Relaxed crystal structures

Hg5P2Cl4 (I-4), relaxed in r2SCAN+rVV10:
{"group": "I-4", "cell": {"a": 8.098, "c": 9.837}, "sites": [["P", "2a", 0, 0, 0], ["P", "2c", 0, 0.5, 0.25], ["Hg", "8g", 0.0107, 0.2499, 0.1249], ["Hg", "2b", 0, 0, 0.5], ["Cl", "8g", 0.2413, 0.1152, 0.3685]]}

Hg3P2Cl2 (C2/m), relaxed in r2SCAN+rVV10:
{"group": "C2/m", "cell": {"a": 8.509, "b": 8.171, "c": 6.032, "beta": 102.52}, "sites": [["Hg", "4e", 0.25, 0.25, 0], ["Hg", "2c", 0, 0, 0.5], ["P", "4i", 0.9035, 0, 0.0922], ["Cl", "4f", 0.25, 0.25, 0.5]]}

Cd3PI3 (Pmm2), relaxed in r2SCAN+rVV10:
{"group": "Pmm2", "cell": {"a": 8.853, "b": 4.424, "c": 6.292}, "sites": [["P", "1a", 0, 0, 0], ["Cd", "1b", 0, 0.5, 0.179], ["Cd", "2e", 0.2253, 0, 0.7685], ["I", "1c", 0.5, 0, 0.0002], ["I", "2f", 0.2652, 0.5, 0.4734]]}

Cd4PI5 (Pmm2), relaxed in r2SCAN+rVV10:
{"group": "Pmm2", "cell": {"a": 13.214, "b": 4.409, "c": 6.323}, "sites": [["P", "1a", 0, 0, 0], ["Cd", "1b", 0, 0.5, 0.1803], ["Cd", "2e", 0.1505, 0, 0.7684], ["Cd", "1c", 0.5, 0, 0.7223], ["I", "2e", 0.3346, 0, -0.0007], ["I", "2f", 0.1778, 0.5, 0.4733], ["I", "1d", 0.5, 0.5, 0.4481]]}

Cd2PI (P-4m2), relaxed in r2SCAN+rVV10:
{"group": "P-4m2", "cell": {"a": 4.426, "c": 6.395}, "sites": [["P", "1a", 0, 0, 0], ["I", "1c", 0.5, 0.5, 0.5], ["Cd", "2g", 0, 0.5, 0.1768]]}

Cd3PI3 (P-3m1), relaxed in r2SCAN+rVV10:
{"group": "P-3m1", "cell": {"a": 8.295, "c": 7.534}, "sites": [["Cd", "3e", 0.5, 0, 0], ["Cd", "1b", 0, 0, 0.5], ["Cd", "2d", "1/3", "2/3", 0.4567], ["P", "2d", "1/3", "2/3", 0.126], ["I", "6i", 0.1709, 0.8291, 0.7096]]}
